Relaxed structures: amorphous Zn57Ge23W20 oxide

A learned potential made each cell by melting and quenching, and DFT then relaxed it at 0 K.

A cell of the glass, with its volume free (Ge9O64W8Zn22), relaxed in r2SCAN+rVV10:
103
Lattice="10.8754 0 0 0 10.8754 0 0 0 10.8754" pbc="T T T"
O 5.386 8.582 0.03
O 0.922 10.645 0.34
O 8.85 4.976 0.419
O 7.952 7.633 0.368
O 2.302 7.499 0.533
O 6.707 3.189 0.583
Zn 9.922 6.583 0.712
O 3.171 9.957 0.837
Ge 2.192 5.751 0.851
O 10.679 8.433 0.968
W 8.48 3.419 1.074
Zn 5.205 4.387 1.082
W 1.625 9.045 1.238
O 1.822 2.582 1.261
O 5.024 0.958 1.392
O 9.451 10.797 1.494
Ge 7.761 0.367 1.596
Zn 0.375 1.185 1.661
O 0.669 5.487 1.664
Zn 5.06 9.748 1.69
Zn 3.559 2.163 1.822
O 3.606 5.331 1.807
O 10.006 2.755 1.956
O 7.149 9.828 2.402
O 7.606 1.86 2.516
Zn 9.072 8.791 2.469
O 8.99 6.832 2.647
Zn 0.808 3.695 2.722
O 8.075 4.361 2.799
O 4.707 3.422 2.899
O 4.67 8.38 2.985
O 1.665 9.054 2.986
O 0.751 1.013 3.567
Zn 6.013 2.28 3.722
Ge 3.889 5.003 3.668
O 5.558 5.887 3.812
W 9.057 5.539 3.942
Zn 8.921 2.537 4.04
O 2.184 4.09 4.137
O 10.055 9.338 4.083
O 10.158 4.041 4.214
O 3.042 6.514 4.238
Zn 2.96 8.469 4.287
Ge 5.556 7.695 4.357
Zn 7.404 10.342 4.386
Ge 10.566 0.094 4.549
O 5.667 0.496 4.505
O 8.904 0.725 4.634
O 7.178 8.447 4.641
Zn 1.363 5.887 4.746
O 10.502 6.471 4.704
O 7.184 2.962 5.27
O 7.944 5.726 5.323
O 4.222 4.237 5.411
O 4.421 9.195 5.356
Zn 10.676 8.227 5.503
Zn 5.999 5.088 5.759
O 1.691 8.406 5.866
W 4.765 0.04 6.123
O 5.655 7.028 6.12
W 2.613 3.839 6.35
O 0.154 10.817 6.285
O 1.539 2.375 6.443
Zn 7.585 7.498 6.352
O 3.018 0.303 6.513
O 5.322 1.753 6.726
O 1.553 5.234 6.696
O 9.314 8.001 6.89
O 7.847 0.919 7.13
W 7.057 2.548 7.096
O 5.766 10.075 7.328
Ge 1.4 0.844 7.53
O 6.235 4.259 7.522
Zn 9.383 10.77 7.532
Zn 5.144 8.222 7.563
Ge 2.078 8.525 7.573
O 8.714 3.32 7.727
O 3.469 3.807 7.882
O 0.796 7.503 8.273
O 3.486 7.892 8.293
O 10.574 1.204 8.399
O 1.61 10.045 8.379
Ge 9.92 7.846 8.538
O 6.83 7.645 8.578
Ge 9.891 2.757 8.898
Zn 0.845 5.614 8.877
O 2.243 1.554 8.966
O 6.451 2.228 8.993
Zn 5.012 4.307 9.04
O 9.463 9.47 9.022
O 0.351 3.794 9.172
O 9.83 6.455 9.543
O 4.605 0.32 9.604
Zn 2.675 10.83 9.955
Zn 2.053 3.081 10.124
O 2.365 5.091 10.127
W 6.485 7.35 10.323
W 5.586 1.503 10.428
O 9.077 2.404 10.436
O 5.697 5.669 10.445
O 4.349 3.002 10.577
Zn 9.992 10.083 10.676
O 7.131 0.448 10.844

A cell of the glass, with its volume free (Ge8O61W8Zn21), relaxed in r2SCAN+rVV10:
98
Lattice="10.7838 0 0 0 10.7838 0 0 0 10.7838" pbc="T T T"
O 5.386 5.799 0.063
O 9.34 0.433 0.24
Zn 0.048 1.661 0.175
Zn 6.383 10.305 0.16
O 5.365 8.544 0.338
O 7.815 3.701 0.388
W 10.471 7.386 0.397
Zn 4.146 1.515 0.667
Zn 9.706 4.159 0.736
O 6.043 1.401 0.788
O 1.96 4.603 0.99
O 2.729 8.883 1.039
Ge 5.564 7.082 1.286
O 10.622 8.808 1.42
O 10.009 5.972 1.476
Ge 6.878 2.728 1.569
O 7.449 9.774 1.748
O 10.663 2.814 1.804
Ge 8.733 0.138 1.868
O 2.974 1.747 2.15
O 7.016 7.091 2.244
O 4.149 6.818 2.26
O 8.048 1.705 2.485
O 5.708 3.592 2.544
Zn 1.599 3.215 2.631
Zn 4.306 4.91 2.746
Zn 8.572 6.105 2.887
O 9.89 10.689 3.147
O 8.364 4.276 3.243
Zn 3.373 8.421 3.198
Zn 6.893 8.748 3.305
Zn 0.499 9.308 3.325
Zn 9.533 2.75 3.413
O 2.501 4.7 3.527
O 1.526 7.576 3.486
O 2.335 10.064 3.614
Ge 2.835 0.944 3.724
O 1.577 1.996 4.349
Zn 6.785 4.151 4.282
Ge 1.654 6.04 4.26
O 5.064 8.805 4.293
O 5.423 5.552 4.401
O 9.114 7.265 4.372
O 4.325 1.06 4.68
O 7.24 10.054 4.71
Zn 8.953 0.054 4.949
O 0.151 5.455 4.949
O 9.478 1.96 5.154
O 10.397 9.505 5.431
O 2.839 6.347 5.596
O 6.38 2.922 5.748
Ge 4.344 5.374 5.704
Zn 0.479 1.681 5.867
O 3.865 3.71 5.937
W 9.496 6.332 5.907
W 5.738 9.682 5.858
O 8.078 5.359 5.972
Ge 4.884 2.031 6.092
Zn 8.092 2.435 6.441
O 5.87 0.542 6.657
O 3.987 9.471 6.664
O 1.266 0.059 6.869
O 6.6 8.588 6.917
O 8.591 0.518 7.129
Zn 3.313 7.756 7.082
O 9.415 7.799 7.06
W 0.252 9.345 7.103
O 0.714 2.995 7.242
O 4.751 6.308 7.154
Zn 2.559 3.355 7.324
O 1.339 7.884 7.28
O 3.745 1.805 7.481
O 10.425 5.43 7.503
Zn 3.087 0.073 7.757
O 8.527 3.64 7.909
Ge 10.244 3.693 8.28
Zn 8.054 8.232 8.441
Zn 1.054 6.195 8.519
O 5.586 4.284 8.611
O 10.132 9.81 8.577
O 2.566 4.823 8.729
O 6.959 6.646 8.808
W 8.613 0.546 8.935
W 5.367 6.001 8.984
O 9.974 1.856 9.116
O 2.297 9.661 9.113
O 7.212 1.59 9.172
O 3.961 7.473 9.19
Zn 7.22 3.512 9.342
O 7.599 9.83 9.445
O 0.093 4.259 9.857
O 9.148 7.569 10.058
O 1.767 2.059 10.219
O 1.168 7.119 10.198
W 2.365 3.767 10.292
W 3.519 9.042 10.288
O 4.38 10.662 10.275
O 4.053 3.324 10.579

A cell of the glass, with its volume free (Ge9O64W8Zn22), relaxed in r2SCAN+rVV10:
103
Lattice="10.9552 0 0 0 10.9552 0 0 0 10.9552" pbc="T T T"
W 7.168 1.355 0.037
O 5.735 2.398 0.182
O 5.082 5.95 0.24
O 0.958 8.623 0.194
O 0.113 2.652 0.429
O 8.6 2.346 0.47
Zn 3.807 4.471 0.522
O 1.825 0.179 0.629
W 10.214 8.936 0.622
Ge 1.619 1.906 0.796
O 8.141 5.205 0.905
O 7.131 10.865 1.053
W 5.021 7.441 1.331
O 3.643 8.56 1.321
Zn 4.295 1.812 1.384
O 2.495 5.329 1.63
O 6.589 8.157 1.647
Zn 9.891 2.476 2.021
Zn 2.719 10.122 2.106
O 4.558 0.105 2.18
O 10.876 7.145 2.163
O 9.685 9.521 2.309
O 2.112 2.202 2.44
O 4.468 3.578 2.413
Zn 7.754 9.471 2.352
Ge 1.437 6.37 2.51
Ge 8.349 5.281 2.591
O 4.723 6.616 2.929
O 6.595 1.889 3.047
O 9.521 4.076 3.084
Zn 2.681 3.866 3.253
Ge 5.728 0.376 3.484
Ge 5.825 3.402 3.539
O 6.864 4.769 3.487
O 8.362 6.799 3.49
O 2.344 7.498 3.543
O 10.418 1.555 3.638
O 1.15 5.023 3.735
O 1.714 10.525 3.707
Zn 10.023 7.715 3.901
O 6.944 10.171 3.938
Zn 1.419 1.495 4.202
Zn 10.611 10.636 4.202
Ge 3.756 6.9 4.504
O 4.615 0.594 4.799
Zn 9.751 3.167 4.77
O 2.737 2.729 5.047
Zn 7.143 6.272 4.975
Zn 3.081 10.107 5.033
O 4.246 8.547 5.134
O 9.726 9.236 5.124
O 5.235 3.275 5.164
Ge 0.929 5.465 5.459
O 5.201 6.325 5.494
O 10.849 6.845 5.476
O 8.294 2.338 5.715
Zn 7.896 9.728 5.656
O 2.627 6.046 5.78
O 0.155 3.975 6.013
O 0.529 0.869 6.081
W 4.097 2.058 6.143
O 7.104 8 6.058
O 8.251 5.116 6.156
Ge 5.407 7.965 6.441
O 1.846 9.215 6.355
O 3.12 0.536 6.653
Zn 10.381 8.233 6.811
O 5.905 1.537 6.936
O 8.212 10.919 7.117
Zn 2.463 7.63 7.244
Ge 1.317 10.69 7.206
W 7.668 1.811 7.284
Zn 0.258 2.439 7.25
O 5.425 9.606 7.426
O 3.762 2.873 7.703
O 4.361 7.43 7.838
W 8.315 5.46 7.911
O 9.181 7.022 7.861
O 1.111 6.379 7.957
O 7.59 3.43 8.114
O 0.005 9.675 8.056
O 9.636 1.799 8.268
O 6.727 5.957 8.537
Zn 9.481 10.786 8.622
O 1.582 0.689 8.73
O 1.065 3.501 8.738
O 2.799 9.059 8.984
W 4.556 9.454 9.03
Zn 3.237 1.686 9.138
O 9.554 4.727 9.16
W 1.431 5.175 9.239
Zn 4.982 6.182 9.217
O 7.368 0.896 9.29
O 3.201 5.235 9.565
O 4.492 0.168 9.655
Zn 9.87 2.886 9.832
Zn 1.402 10.115 9.951
O 5.35 8.385 10.225
O 9.787 10.363 10.57
O 0.568 5.63 10.713
Zn 9.572 5.812 10.839
O 3.045 2.627 10.904
O 9.16 7.707 10.895
